Relaxed point defects in BaSnTeO6 (P312)

Each is one defect in a periodic cell, named by the atoms that it adds and removes. Nearby atoms may have rearranged, and its site needn't be the most stable one. Unless it was free, the lattice is the bulk crystal's, which may come from another functional.

O in place of one Ba atom (Ba7O49Sn8Te8, charge -2), loosely relaxed in r2SCAN:
72
Lattice="-5.3519 -9.2697 0 -10.7037 0 0 0 0 -11.5556" pbc="T T T"
Ba -13.32 -4.554 -11.537
O -0.721 -1.172 -10.987
O -1.214 -2.067 -10.024
O -13.99 -9.139 -9.751
O -6.465 -7.491 -9.775
O -11.286 -4.654 -9.753
O -6.015 -4.538 -9.762
O -3.84 -2.898 -9.751
O -6.316 -1.8 -9.758
O -8.756 -9.144 -9.688
O -11.765 -7.579 -9.717
O -14.241 -6.357 -9.695
O -8.964 -6.431 -9.723
O -9.075 -2.976 -9.715
Te -7.979 -7.71 -8.654
Sn -5.336 -6.188 -8.69
Sn -8.065 -1.505 -8.68
Te -13.373 -7.727 -8.641
Sn -10.679 -6.233 -8.601
Te -10.689 -3.148 -8.647
Te -5.404 -3.088 -8.645
Sn -2.748 -1.517 -8.647
O -7.34 -9.198 -7.571
O -12.344 -2.904 -7.593
O -12.774 -9.186 -7.494
O -14.943 -7.51 -7.526
O -9.531 -7.529 -7.48
O -12.397 -6.497 -7.486
O -7.037 -6.461 -7.502
O -10.113 -4.559 -7.479
O -4.768 -4.538 -7.534
O -6.972 -2.887 -7.542
O -9.776 -1.811 -7.54
O -4.452 -1.818 -7.519
Ba -16.024 -9.232 -5.756
Ba -2.686 -4.638 -5.762
Ba -10.729 -9.246 -5.74
Ba -7.992 -4.655 -5.748
O -8.993 -6.494 -4.053
O -11.264 -4.527 -4.075
O -9.091 -2.882 -4.057
O -13.983 -9.167 -4.008
O -8.644 -9.194 -4.041
O -11.837 -7.484 -4.041
O -6.453 -7.521 -4.011
O -14.346 -6.445 -4.027
O -5.945 -4.543 -3.986
O -3.762 -2.88 -3.994
O -11.63 -1.799 -4.031
O -6.288 -1.821 -3.987
Te -13.388 -7.7 -2.883
Te -8.032 -7.734 -2.901
Sn -10.703 -6.163 -2.931
Te -10.666 -3.071 -2.923
Te -5.327 -3.084 -2.876
Sn -8.025 -1.525 -2.865
Sn -2.629 -1.523 -2.863
Sn -5.35 -6.197 -2.846
O -12.289 -3.004 -1.888
O -12.654 -9.148 -1.837
O -7.435 -9.149 -1.786
O -14.919 -7.512 -1.774
O -9.63 -7.526 -1.811
O -12.418 -6.408 -1.802
O -7.143 -6.379 -1.845
O -10.047 -4.556 -1.828
O -4.71 -4.539 -1.758
O -6.9 -2.894 -1.762
O -9.727 -1.855 -1.804
O -4.377 -1.823 -1.762
Ba -10.681 -9.261 -0.008
Ba -8.054 -4.64 -0.012

O in place of one Ba atom (Ba7O49Sn8Te8, charge -4), loosely relaxed in r2SCAN:
72
Lattice="-5.3519 -9.2697 0 -10.7037 0 0 0 0 -11.5556" pbc="T T T"
Ba -10.717 -9.225 -11.518
Ba -13.345 -4.703 -11.486
Ba -8.054 -4.635 -11.539
O -2.163 -2.076 -10.757
O -11.105 -4.578 -9.991
O -11.795 -7.44 -9.759
O -13.839 -9.183 -9.692
O -14.366 -6.462 -9.657
O -8.942 -6.463 -9.709
O -6.527 -7.705 -9.627
O -8.723 -2.984 -9.63
O -6.135 -1.878 -9.591
O -9.003 -9.158 -9.55
O -6.177 -4.698 -9.537
O -3.875 -3.336 -9.546
Te -10.57 -2.91 -8.846
Sn -2.823 -1.643 -8.815
Sn -10.705 -6.053 -8.671
Te -8.11 -7.771 -8.56
Te -13.328 -7.706 -8.597
Sn -5.402 -6.362 -8.557
Te -5.402 -3.277 -8.465
Sn -7.882 -1.491 -8.528
O -1.612 -2.764 -7.66
O -12.462 -6.318 -7.557
O -10.14 -4.387 -7.608
O -12.539 -9.083 -7.476
O -14.912 -7.668 -7.469
O -2.219 -0.02 -7.506
O -9.658 -7.382 -7.442
O -7.1 -6.598 -7.385
O -4.349 -2.023 -7.424
O -9.563 -1.767 -7.427
O -4.875 -4.754 -7.324
O -6.879 -2.874 -7.318
Ba -8.082 -4.658 -5.795
Ba -2.671 -4.349 -5.789
Ba -0.128 -0.131 -5.76
Ba -5.093 -0.056 -5.732
O -6.418 -7.307 -4.241
O -9.038 -6.583 -4.201
O -11.805 -7.617 -4.054
O -14.236 -6.377 -4.091
O -11.199 -4.577 -4.114
O -5.829 -4.37 -4.094
O -14.08 -9.181 -3.983
O -9.06 -2.886 -4.035
O -8.498 -9.249 -3.909
O -6.245 -1.683 -3.942
O -3.625 -2.721 -3.837
O -11.587 -1.799 -3.805
Te -7.912 -7.655 -3.026
Sn -10.672 -6.262 -2.985
Sn -5.298 -6.058 -3.003
Te -13.395 -7.704 -2.938
Te -10.619 -3.167 -2.888
Te -5.244 -2.965 -2.877
Sn -8.019 -1.525 -2.846
Sn -2.435 -1.429 -2.327
O -7.134 -6.16 -2.063
O -6.95 -8.837 -1.963
O -9.495 -7.556 -1.86
O -14.933 -7.394 -1.863
O -9.936 -4.686 -1.902
O -12.733 -9.132 -1.806
O -12.369 -6.457 -1.844
O -4.669 -4.478 -1.803
O -12.202 -3.225 -1.822
O -6.856 -2.872 -1.774
O -9.657 -2.01 -1.702
O -4.402 -1.74 -1.653
O -2.181 -0.999 -0.199

O in place of one Ba atom (Ba7O49Sn8Te8, charge +3, atomic moments summing to 0.9 μB), loosely relaxed in r2SCAN:
72
Lattice="-5.3519 -9.2697 0 -10.7037 0 0 0 0 -11.5556" pbc="T T T"
Ba -10.584 -9.264 -11.493
Ba -8.035 -4.728 -11.521
Ba -2.655 -4.56 -11.509
O -6.469 -7.541 -9.757
O -14.309 -6.406 -9.787
O -5.973 -4.527 -9.818
O -9.169 -2.968 -9.78
O -3.796 -2.844 -9.8
O -6.333 -1.816 -9.773
O -8.713 -9.155 -9.684
O -11.812 -7.527 -9.73
O -8.969 -6.46 -9.723
O -11.341 -4.607 -9.705
O -11.693 -1.908 -9.716
O -14.007 -9.17 -9.626
Sn -5.375 -6.176 -8.715
Te -5.353 -3.09 -8.692
Sn -8.053 -1.665 -8.674
Te -7.998 -7.721 -8.619
Te -13.38 -7.595 -8.639
Sn -10.658 -6.218 -8.601
Te -10.697 -3.16 -8.626
Sn -2.718 -1.506 -8.646
O -12.858 -9.202 -7.649
O -4.727 -4.548 -7.609
O -12.31 -2.924 -7.58
O -7.389 -9.198 -7.515
O -9.549 -7.528 -7.469
O -14.916 -7.424 -7.513
O -12.371 -6.493 -7.454
O -7.043 -6.453 -7.508
O -10.089 -4.565 -7.475
O -6.917 -2.926 -7.546
O -9.76 -1.873 -7.539
O -4.411 -1.855 -7.534
Ba -5.337 -9.214 -5.832
Ba -8 -4.654 -5.782
Ba -2.836 -4.7 -5.799
Ba -5.328 -0.025 -5.834
O -13.781 -9.232 -4.14
O -11.731 -7.396 -4.149
O -5.887 -4.618 -4.064
O -11.387 -4.534 -4.072
O -6.204 -1.937 -4.064
O -8.802 -9.152 -3.953
O -8.951 -6.394 -3.952
O -1.026 -1.732 -3.998
O -6.499 -7.642 -3.931
O -3.697 -2.977 -3.912
O -14.435 -6.637 -3.814
O -9.223 -2.748 -3.802
Te -13.173 -7.803 -3.027
Te -10.896 -3.091 -2.987
Sn -5.487 -6.225 -2.884
Sn -10.675 -6.106 -2.89
Te -5.306 -3.194 -2.881
Sn -7.841 -1.544 -2.946
Te -8.107 -7.734 -2.829
Sn -2.777 -1.475 -2.825
O -12.5 -9.185 -1.907
O -12.491 -6.472 -1.847
O -7.131 -6.453 -1.758
O -4.752 -4.682 -1.755
O -10.157 -4.394 -1.794
O -6.961 -3.008 -1.848
O -7.575 -9.161 -1.689
O -15.033 -8.114 -1.742
O -9.676 -7.425 -1.722
O -12.283 -2.808 -1.748
O -4.46 -1.93 -1.712
O -9.678 -1.152 -1.683
O -15.516 -9.26 -1.18

O in place of one Ba atom (Ba7O49Sn8Te8, charge +1, atomic moments summing to 0.9 μB), loosely relaxed in r2SCAN:
72
Lattice="-5.3519 -9.2697 0 -10.7037 0 0 0 0 -11.5556" pbc="T T T"
Ba -10.591 -9.268 -11.436
Ba -8.046 -4.701 -11.438
Ba -2.652 -4.566 -11.434
O -13.995 -9.163 -9.8
O -6.49 -7.508 -9.78
O -5.975 -4.532 -9.808
O -3.81 -2.865 -9.792
O -11.684 -1.917 -9.769
O -6.327 -1.817 -9.795
O -8.705 -9.179 -9.668
O -11.774 -7.565 -9.745
O -8.996 -6.476 -9.73
O -14.27 -6.394 -9.747
O -11.331 -4.608 -9.73
O -9.133 -2.994 -9.718
Te -13.383 -7.746 -8.681
Sn -5.35 -6.192 -8.722
Te -5.376 -3.075 -8.679
Sn -2.651 -1.553 -8.653
Sn -8.083 -1.535 -8.712
Te -7.994 -7.725 -8.63
Sn -10.699 -6.214 -8.603
Te -10.732 -3.12 -8.637
O -4.772 -4.546 -7.578
O -6.94 -2.875 -7.565
O -12.819 -9.209 -7.529
O -7.38 -9.193 -7.515
O -14.942 -7.486 -7.544
O -9.544 -7.508 -7.47
O -12.415 -6.524 -7.507
O -7.038 -6.454 -7.509
O -10.118 -4.563 -7.489
O -12.305 -2.935 -7.494
O -9.771 -1.852 -7.527
O -4.394 -1.852 -7.545
Ba -16.02 -9.233 -5.881
Ba -2.775 -4.7 -5.9
Ba -8.011 -4.638 -5.889
Ba -5.371 -0.029 -5.912
O -13.782 -9.231 -4.126
O -11.737 -7.382 -4.145
O -5.916 -4.618 -4.056
O -11.396 -4.519 -4.054
O -6.203 -1.934 -4.059
O -1.017 -1.708 -3.973
O -8.818 -9.143 -3.949
O -6.5 -7.651 -3.921
O -8.946 -6.373 -3.945
O -3.691 -2.99 -3.914
O -14.448 -6.641 -3.805
O -9.223 -2.745 -3.781
Te -13.177 -7.798 -3.018
Te -10.9 -3.079 -2.965
Sn -5.501 -6.222 -2.884
Sn -10.677 -6.096 -2.889
Te -5.305 -3.198 -2.888
Sn -7.834 -1.541 -2.936
Te -8.114 -7.731 -2.83
Sn -2.785 -1.469 -2.832
O -12.482 -9.179 -1.906
O -12.492 -6.46 -1.846
O -7.143 -6.444 -1.752
O -4.746 -4.685 -1.761
O -10.159 -4.391 -1.781
O -6.957 -3.01 -1.845
O -7.581 -9.158 -1.689
O -15.026 -8.125 -1.739
O -9.686 -7.424 -1.727
O -12.299 -2.805 -1.738
O -4.466 -1.924 -1.723
O -9.653 -1.155 -1.658
O -15.411 -9.262 -1.082

O in place of one Ba atom (Ba7O49Sn8Te8, charge -1, atomic moments summing to 0.8 μB), loosely relaxed in r2SCAN:
72
Lattice="-5.3519 -9.2697 0 -10.7037 0 0 0 0 -11.5556" pbc="T T T"
O -11.119 -1.064 -10.849
O -11.686 -1.822 -9.9
O -13.981 -9.161 -9.764
O -11.793 -7.525 -9.752
O -6.49 -7.52 -9.784
O -5.967 -4.552 -9.794
O -3.777 -2.904 -9.756
O -6.277 -1.822 -9.776
O -8.757 -9.133 -9.732
O -14.276 -6.395 -9.711
O -8.993 -6.398 -9.732
O -11.316 -4.536 -9.73
O -9.09 -2.974 -9.717
Te -13.384 -7.733 -8.651
Te -8.014 -7.689 -8.667
Sn -5.352 -6.214 -8.694
Te -5.376 -3.118 -8.659
Sn -8.013 -1.507 -8.691
Sn -2.785 -1.481 -8.662
Sn -10.71 -6.213 -8.613
Te -10.619 -3.153 -8.606
O -12.269 -2.829 -7.695
O -7.381 -9.187 -7.584
O -4.751 -4.564 -7.552
O -6.962 -2.917 -7.577
O -9.763 -1.805 -7.564
O -12.742 -9.183 -7.52
O -14.96 -7.553 -7.547
O -9.57 -7.533 -7.512
O -12.429 -6.472 -7.51
O -7.062 -6.451 -7.523
O -10.116 -4.568 -7.451
O -4.44 -1.852 -7.512
Ba -10.72 -9.254 -5.719
Ba -5.359 -9.244 -5.73
Ba -7.973 -4.656 -5.716
Ba -2.688 -4.622 -5.743
O -11.846 -7.495 -4.052
O -8.997 -6.509 -4.052
O -14.013 -9.175 -4.01
O -8.637 -9.208 -4.034
O -6.458 -7.532 -4.007
O -14.352 -6.442 -4.033
O -11.299 -4.536 -4.042
O -5.949 -4.55 -3.986
O -9.122 -2.892 -4.037
O -3.775 -2.889 -3.98
O -11.658 -1.832 -4.008
O -6.315 -1.835 -3.997
Te -13.399 -7.709 -2.898
Te -8.034 -7.749 -2.895
Sn -10.705 -6.181 -2.933
Sn -5.355 -6.203 -2.852
Te -10.687 -3.087 -2.893
Te -5.351 -3.083 -2.876
Sn -8.054 -1.532 -2.867
Sn -2.65 -1.535 -2.845
O -12.679 -9.159 -1.849
O -7.433 -9.163 -1.771
O -14.92 -7.508 -1.772
O -9.631 -7.541 -1.81
O -12.414 -6.437 -1.807
O -7.145 -6.397 -1.843
O -10.06 -4.573 -1.81
O -4.744 -4.539 -1.753
O -12.289 -2.976 -1.809
O -6.923 -2.894 -1.766
O -9.753 -1.862 -1.779
O -4.404 -1.823 -1.757
Ba -10.732 -9.242 -0.04
Ba -13.401 -4.689 -0.032
Ba -8.022 -4.655 -0.044

O in place of one Ba atom (Ba7O49Sn8Te8, charge -3, atomic moments summing to 0.8 μB), loosely relaxed in r2SCAN:
72
Lattice="-5.3519 -9.2697 0 -10.7037 0 0 0 0 -11.5556" pbc="T T T"
Ba -8.024 -4.657 -11.521
Ba -13.329 -4.593 -11.502
Ba -5.351 -0.018 -11.526
O -1.401 -0.917 -11.302
O -1.728 -1.937 -10.477
O -11.215 -4.64 -9.905
O -13.946 -9.228 -9.702
O -11.779 -7.578 -9.746
O -6.497 -7.553 -9.73
O -14.288 -6.439 -9.712
O -8.967 -6.444 -9.742
O -6.01 -4.588 -9.686
O -3.815 -3.033 -9.66
O -6.198 -1.824 -9.653
O -8.87 -9.135 -9.595
O -8.775 -3.069 -9.604
Sn -10.72 -6.151 -8.677
Te -10.584 -3.021 -8.702
Te -13.362 -7.759 -8.646
Te -8.034 -7.697 -8.618
Sn -5.349 -6.255 -8.647
Te -5.343 -3.165 -8.55
Sn -7.933 -1.544 -8.56
Sn -2.749 -1.535 -8.641
O -7.402 -9.168 -7.542
O -12.666 -9.146 -7.478
O -14.942 -7.601 -7.531
O -9.59 -7.428 -7.472
O -12.44 -6.451 -7.547
O -7.067 -6.451 -7.482
O -4.726 -4.643 -7.47
O -10.193 -4.517 -7.523
O -1.654 -2.745 -7.484
O -4.404 -1.873 -7.451
O -6.84 -2.914 -7.4
O -9.499 -1.908 -7.317
Ba -10.655 -9.255 -5.764
Ba -8.108 -4.609 -5.808
Ba -13.299 -4.547 -5.82
Ba -10.697 -0.082 -5.808
O -8.593 -9.214 -4.084
O -6.435 -7.489 -4.077
O -9.006 -6.517 -4.1
O -11.209 -4.548 -4.077
O -14.029 -9.162 -3.977
O -11.838 -7.517 -4.039
O -14.32 -6.401 -4.044
O -5.982 -4.487 -4
O -9.061 -2.884 -4
O -3.764 -2.859 -4
O -11.597 -1.834 -4.003
O -6.286 -1.758 -3.951
Te -8.007 -7.731 -2.967
Te -13.406 -7.678 -2.894
Sn -10.692 -6.197 -2.934
Sn -5.348 -6.155 -2.908
Te -10.641 -3.105 -2.894
Te -5.328 -3.051 -2.882
Sn -2.603 -1.53 -2.863
Sn -8.035 -1.502 -2.826
O -7.362 -9.123 -1.868
O -9.605 -7.577 -1.852
O -7.143 -6.367 -1.905
O -12.286 -3.048 -1.896
O -12.688 -9.117 -1.811
O -14.941 -7.47 -1.795
O -12.412 -6.405 -1.815
O -10.022 -4.597 -1.82
O -4.715 -4.517 -1.782
O -4.347 -1.804 -1.76
O -6.878 -2.848 -1.729
O -9.732 -1.885 -1.746

O in place of one Te atom (Ba8O49Sn8Te7, charge +2), loosely relaxed in r2SCAN:
72
Lattice="-5.3519 -9.2697 0 -10.7037 0 0 0 0 -11.5556" pbc="T T T"
O -8.907 -6.508 -9.894
O -11.127 -4.507 -9.934
O -8.637 -9.204 -9.826
O -6.382 -7.562 -9.826
O -3.569 -5.979 -9.821
O -9.12 -2.8 -9.78
O -3.876 -2.847 -9.807
O -11.698 -1.824 -9.827
O -13.054 -6.686 -9.668
O -6.043 -4.512 -9.718
O -6.34 -1.72 -9.588
O -14.172 -9.151 -9.349
Te -7.969 -7.781 -8.73
Sn -5.326 -6.179 -8.715
Sn -10.494 -6.048 -8.743
Te -10.731 -3.056 -8.717
Sn -2.709 -1.572 -8.682
Te -5.357 -3.099 -8.596
Sn -8.059 -1.667 -8.486
O -12.447 -6.402 -8.347
O -13.85 -8.31 -8.217
O -9.614 -7.542 -7.668
O -12.334 -3.009 -7.66
O -7.418 -9.216 -7.576
O -15.068 -7.767 -7.603
O -7.035 -6.521 -7.595
O -10.052 -4.501 -7.569
O -4.725 -4.6 -7.528
O -9.853 -1.86 -7.507
O -4.376 -1.867 -7.489
O -6.898 -2.928 -7.407
O -13.214 -9.201 -7.243
Ba -13.341 -4.666 -5.76
Ba -10.596 -9.261 -5.718
Ba -7.983 -4.748 -5.708
Ba -0.057 -0.058 -5.664
O -11.579 -1.901 -4.06
O -13.978 -9.205 -3.992
O -8.566 -9.221 -4.036
O -11.807 -7.549 -4.017
O -6.453 -7.515 -4.006
O -14.325 -6.48 -4.006
O -8.995 -6.535 -4.014
O -11.26 -4.584 -4.024
O -5.943 -4.55 -3.995
O -9.027 -2.94 -4.017
O -3.704 -2.947 -4.026
O -6.198 -1.806 -3.992
Te -8.009 -7.75 -2.883
Te -13.371 -7.737 -2.885
Sn -10.695 -6.225 -2.877
Sn -5.337 -6.196 -2.872
Te -10.605 -3.134 -2.926
Te -5.274 -3.112 -2.903
Sn -7.947 -1.55 -2.905
Sn -2.581 -1.576 -2.943
O -12.721 -9.18 -1.761
O -7.351 -9.209 -1.799
O -14.948 -7.573 -1.778
O -9.597 -7.62 -1.785
O -12.429 -6.457 -1.777
O -7.085 -6.466 -1.775
O -10.037 -4.592 -1.792
O -4.686 -4.569 -1.781
O -12.148 -2.853 -1.802
O -9.656 -1.879 -1.793
O -4.262 -1.891 -1.781
O -6.809 -2.848 -1.75
Ba -8.004 -4.568 -0.067
Ba -2.57 -4.431 -0.119
Ba -5.275 -0.209 -0.095
Ba -10.687 -0.071 -0.081

O in place of one Te atom (Ba8O49Sn8Te7, charge +4, atomic moments summing to 1.7 μB), loosely relaxed in r2SCAN:
72
Lattice="-5.3519 -9.2697 0 -10.7037 0 0 0 0 -11.5556" pbc="T T T"
O -3.922 -2.771 -9.853
O -8.584 -9.058 -9.827
O -6.062 -4.434 -9.777
O -9.346 -3.107 -9.757
O -11.786 -1.884 -9.816
O -6.516 -1.79 -9.829
O -6.244 -7.534 -9.664
O -8.69 -6.32 -9.725
O -11.498 -4.68 -9.66
O -11.585 -7.685 -9.641
O -14.034 -9.152 -9.284
O -14.146 -6.361 -9.198
O -11.485 -8.71 -8.931
Sn -10.351 -5.979 -8.684
Te -5.429 -2.956 -8.685
Sn -8.226 -1.806 -8.728
Sn -2.786 -1.481 -8.708
Te -7.894 -7.732 -8.64
Sn -5.46 -5.968 -8.642
Te -10.928 -3.089 -8.617
O -13.298 -6.329 -8.185
O -14.563 -8.438 -8.114
O -9.578 -7.469 -7.599
O -4.765 -4.403 -7.55
O -1.783 -2.887 -7.561
O -9.909 -1.82 -7.577
O -4.552 -1.623 -7.648
O -7.418 -9.2 -7.536
O -6.993 -2.823 -7.514
O -13.586 -7.946 -7.388
O -6.983 -6.509 -7.422
O -10.255 -4.474 -7.395
Ba -10.637 -9.246 -5.624
Ba -13.352 -4.636 -5.648
Ba -8.051 -4.647 -5.624
Ba -0.074 -0.033 -5.624
O -13.981 -9.181 -4.019
O -8.628 -9.232 -4.019
O -6.496 -7.555 -4
O -11.853 -7.482 -4.039
O -14.386 -6.485 -4.027
O -9.021 -6.526 -4.019
O -5.983 -4.569 -4.014
O -11.268 -4.537 -4.014
O -9.084 -2.884 -3.991
O -3.759 -2.937 -4.041
O -11.607 -1.849 -4.007
O -6.252 -1.826 -4.013
Te -8.061 -7.759 -2.886
Te -13.402 -7.708 -2.893
Sn -10.725 -6.185 -2.881
Sn -5.385 -6.218 -2.889
Te -10.643 -3.102 -2.878
Te -5.329 -3.131 -2.923
Sn -2.628 -1.589 -2.927
Sn -7.986 -1.518 -2.895
O -7.461 -9.219 -1.765
O -12.732 -9.149 -1.783
O -14.967 -7.555 -1.767
O -9.642 -7.574 -1.788
O -7.11 -6.505 -1.772
O -12.468 -6.422 -1.788
O -10.063 -4.569 -1.771
O -4.777 -4.592 -1.78
O -12.213 -2.889 -1.772
O -6.846 -2.825 -1.768
O -4.292 -1.959 -1.783
O -9.692 -1.847 -1.753
Ba -7.971 -4.57 -0.187
Ba -5.224 -0.215 -0.231
Ba -2.712 -4.511 -0.142
Ba -0.076 -0.044 -0.116

O in place of one Te atom (Ba8O49Sn8Te7, charge -2), loosely relaxed in r2SCAN:
72
Lattice="-5.3519 -9.2697 0 -10.7037 0 0 0 0 -11.5556" pbc="T T T"
Ba -8.034 -4.642 -11.452
Ba -2.665 -4.53 -11.523
Ba -5.267 -0.082 -11.525
Ba -0.094 -0.05 -11.523
O -14.294 -6.713 -9.963
O -8.491 -9.199 -9.925
O -13.815 -9.008 -9.925
O -12.055 -7.459 -9.949
O -9.115 -6.57 -9.86
O -5.82 -4.611 -9.868
O -9.158 -2.733 -9.86
O -3.863 -2.743 -9.934
O -11.758 -1.972 -9.934
O -6.38 -7.457 -9.819
O -11.292 -4.666 -9.818
O -6.427 -1.796 -9.805
O -13.386 -7.729 -9.391
Te -7.978 -7.735 -8.762
Te -10.738 -3.139 -8.766
Te -5.379 -3.049 -8.764
Sn -2.68 -1.55 -8.689
Sn -10.732 -6.254 -8.527
Sn -5.277 -6.176 -8.536
Sn -8.079 -1.5 -8.512
O -7.227 -9.188 -7.701
O -9.513 -7.736 -7.657
O -7.205 -6.344 -7.694
O -9.912 -4.496 -7.694
O -4.596 -4.382 -7.675
O -12.372 -3.065 -7.705
O -6.965 -3.089 -7.686
O -9.982 -1.799 -7.666
O -4.492 -1.68 -7.696
O -4.388 -7.025 -7.068
O -11.9 -6.595 -7.049
O -7.787 -0.321 -7.032
Ba -15.702 -9.14 -5.905
Ba -10.992 -9.035 -5.902
Ba -13.451 -5.015 -5.91
Ba -8.033 -4.65 -5.793
O -8.725 -9.171 -3.993
O -6.469 -7.559 -3.961
O -8.994 -6.434 -3.955
O -6.001 -4.582 -3.959
O -11.335 -4.542 -3.961
O -3.761 -2.984 -3.997
O -9.095 -2.918 -3.957
O -11.6 -1.78 -3.996
O -6.284 -1.829 -3.959
O -13.981 -9.179 -3.855
O -11.829 -7.536 -3.851
O -14.334 -6.494 -3.859
Sn -2.676 -1.555 -2.973
Te -8.059 -7.743 -2.88
Te -10.696 -3.072 -2.885
Te -5.331 -3.121 -2.885
Sn -10.717 -6.156 -2.82
Sn -5.38 -6.214 -2.824
Sn -7.994 -1.563 -2.822
Te -13.383 -7.734 -2.729
O -7.432 -9.21 -1.783
O -12.278 -2.877 -1.786
O -4.37 -1.85 -1.784
O -14.98 -7.558 -1.651
O -9.617 -7.543 -1.74
O -7.114 -6.481 -1.731
O -12.436 -6.437 -1.65
O -4.725 -4.57 -1.746
O -10.08 -4.519 -1.731
O -6.893 -2.93 -1.73
O -9.745 -1.823 -1.743
O -12.741 -9.203 -1.645

O in place of one Te atom (Ba8O49Sn8Te7, charge -4), loosely relaxed in r2SCAN:
72
Lattice="-5.3519 -9.2697 0 -10.7037 0 0 0 0 -11.5556" pbc="T T T"
Ba -15.763 -9.116 -11.43
Ba -10.841 -9.141 -11.371
Ba -13.263 -4.879 -11.395
Ba -8.243 -4.595 -11.431
O -4.297 -6.519 -10.722
O -11.577 -7.086 -10.229
O -6.569 -7.708 -9.875
O -11.112 -4.421 -9.942
O -3.865 -2.822 -9.859
O -6.151 -4.41 -9.845
O -11.668 -1.72 -9.792
O -9.048 -2.618 -9.719
O -8.837 -9.168 -9.596
O -8.857 -6.399 -9.643
O -6.308 -1.621 -9.476
O -13.973 -9.109 -9.446
Sn -5.277 -6.223 -9.085
O -13.677 -7.905 -8.682
Sn -10.772 -6.22 -8.667
Te -5.379 -3.11 -8.665
Te -10.675 -3.037 -8.734
Sn -2.706 -1.565 -8.665
Te -7.966 -7.734 -8.6
Sn -8.025 -1.463 -8.257
O -14.857 -7.55 -7.907
O -4.559 -4.663 -7.857
O -9.96 -4.475 -7.694
O -12.349 -3.069 -7.733
O -6.785 -6.535 -7.619
O -7.319 -9.25 -7.541
O -6.894 -3.123 -7.488
O -4.371 -1.947 -7.468
O -9.953 -1.836 -7.463
O -9.376 -7.412 -7.386
O -11.92 -6.481 -7.103
O -7.792 -0.449 -6.63
Ba -13.335 -4.815 -5.964
Ba -15.764 -9.086 -5.915
Ba -10.858 -9.048 -5.942
Ba -8.097 -4.852 -5.907
O -14.377 -6.533 -4.075
O -8.682 -9.172 -3.972
O -11.838 -7.608 -3.952
O -6.5 -7.479 -4.037
O -9.035 -6.478 -3.996
O -11.346 -4.561 -4.017
O -5.989 -4.498 -4.024
O -9.096 -2.988 -3.972
O -3.729 -2.904 -4.002
O -11.586 -1.776 -3.991
O -14.054 -9.245 -3.922
O -6.253 -1.756 -3.944
Te -13.438 -7.761 -2.892
Te -8.042 -7.72 -2.88
Sn -10.749 -6.207 -2.889
Sn -5.384 -6.136 -2.91
Te -10.705 -3.106 -2.901
Te -5.3 -3.062 -2.89
Sn -8.003 -1.598 -2.873
Sn -2.644 -1.528 -2.89
O -15.032 -7.555 -1.864
O -7.331 -9.147 -1.79
O -9.62 -7.545 -1.76
O -12.509 -6.452 -1.829
O -7.133 -6.386 -1.808
O -10.127 -4.586 -1.783
O -4.647 -4.542 -1.837
O -12.282 -2.932 -1.806
O -6.889 -2.94 -1.758
O -4.378 -1.782 -1.777
O -12.843 -9.187 -1.709
O -9.726 -1.89 -1.746

O in place of one Te atom (Ba8O49Sn8Te7, charge -6), loosely relaxed in r2SCAN:
72
Lattice="-5.3519 -9.2697 0 -10.7037 0 0 0 0 -11.5556" pbc="T T T"
Ba -15.862 -9.053 -11.358
Ba -8.061 -4.477 -11.361
Ba -10.985 -9.2 -11.348
Ba -13.329 -4.967 -11.335
O -8.175 -0.673 -11.114
O -11.61 -7.025 -10.383
O -4.15 -6.517 -10.304
O -11.342 -4.444 -9.754
O -3.79 -2.808 -9.785
O -8.471 -0.106 -9.767
O -8.695 -9.13 -9.72
O -6.476 -7.571 -9.718
O -8.909 -6.35 -9.704
O -6.047 -4.449 -9.688
O -11.588 -1.729 -9.653
O -9.089 -2.944 -9.528
O -6.294 -1.715 -9.532
Sn -10.843 -6.299 -8.739
Sn -5.176 -6.218 -8.676
Te -7.996 -7.656 -8.627
Te -10.744 -3.118 -8.556
Te -5.333 -3.048 -8.599
Sn -2.676 -1.487 -8.627
Sn -8.054 -1.509 -8.361
O -7.065 -6.361 -7.564
O -4.544 -4.444 -7.631
O -12.408 -2.982 -7.562
O -7.317 -9.15 -7.537
O -9.519 -7.553 -7.539
O -10.159 -4.615 -7.519
O -4.399 -1.721 -7.507
O -6.864 -3.006 -7.418
O -9.901 -1.946 -7.343
O -11.982 -6.76 -7.229
O -4.346 -7.018 -7.106
O -7.859 -0.349 -6.824
Ba -15.75 -9.044 -5.964
Ba -10.985 -9.021 -5.992
Ba -13.332 -5.122 -6.04
Ba -8.125 -4.665 -5.877
O -11.845 -7.389 -4.063
O -8.702 -9.161 -3.967
O -14.032 -9.141 -3.954
O -14.389 -6.437 -3.985
O -8.955 -6.427 -3.972
O -11.285 -4.5 -4.015
O -6.034 -4.536 -3.962
O -3.749 -2.957 -3.978
O -9.092 -2.884 -3.983
O -6.28 -1.804 -4.002
O -11.62 -1.742 -3.989
O -6.459 -7.536 -3.945
Te -13.371 -7.67 -2.916
Te -8.042 -7.733 -2.853
Sn -10.686 -6.124 -2.881
Te -5.334 -3.071 -2.893
Te -10.693 -3.032 -2.898
Sn -7.997 -1.507 -2.882
Sn -2.672 -1.542 -2.901
Sn -5.384 -6.157 -2.842
O -12.575 -9.103 -1.939
O -7.384 -9.177 -1.764
O -14.916 -7.514 -1.777
O -9.639 -7.53 -1.781
O -12.444 -6.375 -1.84
O -10.039 -4.495 -1.782
O -4.725 -4.529 -1.763
O -12.272 -2.913 -1.798
O -6.916 -2.881 -1.769
O -9.743 -1.766 -1.79
O -4.412 -1.778 -1.798
O -7.116 -6.433 -1.732
